Relaxed structures from a DFT study of an adlayer of iPr-amd on Ni-terminated δ-Ni2Si(100) (axes b < a < c)

They can include metastable forms and reference structures, such as a clean host or a free molecule. Learned potentials proposed many of the starting structures, and made any amorphous part.

A slab (C32H68N8Ni72Si36), relaxed in rev-vdW-DF2 with the first 48 atoms held:
216
Lattice="13.1821 0 0 -5.6624 11.904 0 0 0 27.5" pbc="T T F"
Ni -0.02 1.707 6
Ni 10.021 3.691 6
Ni 6.881 5.675 6
Ni 3.74 7.659 6
Ni 0.599 9.643 6
Ni -2.542 11.627 6
Ni 4.464 1.849 6.646
Ni 1.323 3.833 6.646
Ni -1.818 5.817 6.646
Ni 8.223 7.801 6.646
Ni 5.083 9.785 6.646
Ni 1.942 11.769 6.646
Si 8.826 1.8 6.872
Si 5.686 3.784 6.872
Si 2.545 5.768 6.872
Si -0.596 7.752 6.872
Si -3.737 9.736 6.872
Si 6.305 11.72 6.872
Si 2.235 1.8 7.232
Si -0.905 3.784 7.232
Si 9.136 5.768 7.232
Si 5.995 7.752 7.232
Si 2.854 9.736 7.232
Si -0.286 11.72 7.232
Ni 11.055 1.849 7.459
Ni 7.914 3.833 7.459
Ni 4.773 5.817 7.459
Ni 1.632 7.801 7.459
Ni -1.508 9.785 7.459
Ni -4.649 11.769 7.459
Ni 6.571 1.707 8.104
Ni 3.43 3.691 8.104
Ni 0.289 5.675 8.104
Ni -2.851 7.659 8.104
Ni 7.19 9.643 8.104
Ni 4.049 11.627 8.104
Ni 3.47 0.277 8.508
Ni 0.33 2.261 8.508
Ni 10.371 4.245 8.508
Ni 7.23 6.229 8.508
Ni 4.09 8.213 8.508
Ni 0.949 10.197 8.508
Ni 12.169 0.135 9.154
Ni 9.028 2.119 9.154
Ni 5.887 4.103 9.154
Ni 2.747 6.087 9.154
Ni -0.394 8.071 9.154
Ni -3.535 10.055 9.154
Si 8.433 8.11 9.246
Si 4.638 2.165 9.325
Si 5.282 10.103 9.261
Si 7.81 0.208 9.373
Si -1.599 6.11 9.448
Si 1.513 4.136 9.47
Si 1.192 0.183 9.756
Si 11.214 2.159 9.784
Si 8.105 4.076 9.798
Si 4.961 6.101 9.761
Ni 6.187 8.043 9.839
Si 1.792 8.091 9.777
Ni 3.042 10.048 9.845
Si -1.33 10.053 9.786
Ni 5.564 0.117 9.873
Ni 9.326 6.058 9.866
Ni 2.399 2.071 10.032
Ni -0.712 4.058 10.02
Ni 10.057 0.243 10.499
Ni 7.529 10.144 10.534
Ni 6.862 2.209 10.569
Ni 3.726 4.187 10.551
Ni 0.589 6.16 10.586
Ni -2.514 8.104 10.62
Ni 10.075 3.816 10.988
Ni 3.765 7.743 10.995
Ni 0.669 9.793 11.013
Ni -0.112 1.787 11.101
Ni 6.958 5.655 11.059
Ni -2.466 11.691 11.053
Ni 8.201 7.782 11.44
Ni 5.133 9.744 11.475
Ni 4.454 1.848 11.566
Ni 1.985 11.85 11.628
Ni -1.83 5.712 11.749
Ni 1.296 3.663 11.773
Si 6.292 11.698 11.929
Si 5.704 3.741 12.024
Si 2.481 5.681 12.035
Si -3.761 9.709 12.026
Ni 4.765 5.841 12.129
Si 6.027 7.744 12.121
Ni 1.592 7.843 12.144
Si 2.9 9.757 12.107
Ni -4.616 11.811 12.1
Si 9.124 5.79 12.159
Si -0.729 7.651 12.237
Ni -1.487 9.75 12.202
Si -0.285 11.747 12.164
Ni 10.883 1.958 12.274
Ni 8.012 3.679 12.254
Si 2.428 1.721 12.709
Ni 4.15 11.542 12.797
Si -0.769 3.732 12.869
Ni 3.522 3.752 12.927
Ni 7.258 9.585 12.923
Ni 6.428 1.715 13.04
Ni 0.354 5.765 12.982
Si 8.67 1.565 13.061
Ni -3.137 7.761 13.106
H 7.522 4.216 14.045
H 11.513 1.064 14.113
H 0.108 0.976 14.225
H 1.311 8.271 14.219
H 1.099 11.107 14.244
H -3.493 11.38 14.176
H 4.974 6.224 14.33
H 2.744 7.183 14.297
H 4.593 8.47 14.37
N 2.712 1.399 14.546
H 9.229 4.045 14.6
H 5.742 4.656 14.582
H -1.514 10.366 14.585
H 2.682 10.493 14.673
C 12.372 1.108 14.811
N 7.811 1.571 14.831
N 3.503 3.55 14.842
N -0.507 3.578 14.776
N 7.266 9.123 14.79
H 5.797 10.521 14.802
C 8.184 4.056 14.931
N 0.444 5.716 14.904
C 1.968 7.68 14.891
N 9.306 7.935 14.931
H 4.835 0.054 14.962
C -3.016 11.901 15.028
C 5.133 5.417 15.067
C 1.792 10.997 15.084
H -2.542 5.52 15.222
H 3.009 5.465 15.161
C -1.631 11.257 15.233
C 3.187 2.383 15.365
H -1.9 7.83 15.358
C 8.11 8.304 15.427
C 4.818 8.785 15.397
H 12.257 0.268 15.5
H 10.218 2.358 15.464
C 0.055 4.598 15.492
C 6.049 9.666 15.454
C -0.845 2.385 15.592
C 3.801 4.821 15.553
H 8.028 4.946 15.555
H 2.452 8.39 15.564
C 7.833 0.411 15.676
C 7.813 2.804 15.686
H 5.658 2.923 15.681
C 1.144 6.737 15.728
H 3.984 9.398 15.76
H 1.341 10.346 15.841
H 5.718 5.837 15.898
C -2.817 7.559 15.906
H 4.873 7.899 16.043
H -0.248 8.376 16.049
H -4.459 10.7 16.04
C -2.705 6.059 16.165
C -3.936 11.642 16.229
H 0.973 0.521 16.345
C 10.969 2.488 16.252
H -1.478 10.927 16.273
H -0.068 2.287 16.363
C 6.48 2.917 16.405
H 1.841 6.208 16.386
H 8.568 2.644 16.467
C 0.294 7.623 16.638
H 9.59 5.645 16.66
H 6.601 7.516 16.737
C 3.385 2.045 16.826
H 10.781 3.448 16.75
H -1.856 5.862 16.828
C 7.668 7.749 16.777
N 8.142 0.56 16.918
H 3.869 1.068 16.918
C 6.143 10.239 16.887
H 10.821 1.677 16.982
H 6.457 3.848 16.992
C 0.254 4.398 16.987
H 8.198 6.825 17.015
H 5.388 11.036 16.964
H 6.349 2.075 17.093
C 3.74 4.971 17.087
H -3.319 9.322 17.118
H 7.115 10.676 17.136
H 1.04 3.65 17.165
C -2.797 8.367 17.225
H -3.389 11.553 17.177
H 4.028 2.763 17.323
H 3.746 6.057 17.285
H -0.419 7.071 17.254
H 0.972 8.163 17.32
H 2.429 1.989 17.365
H 2.751 10.401 17.426
H -0.654 4.029 17.476
H 0.551 5.315 17.494
H -1.767 8.598 17.518
H 2.838 4.559 17.55
H 4.619 4.561 17.599
H 7.821 8.448 17.607
H 0.29 10.957 17.611
H 5.894 9.492 17.654
C 2.431 11.366 17.873
H -3.249 7.817 18.062
C 1.001 11.206 18.412
H 4.406 11.847 18.675
H 6.337 0.245 18.876
C 3.379 11.69 19.031
H 0.957 10.412 19.174
H 8.714 0.711 19.53
H 3.389 10.874 19.769
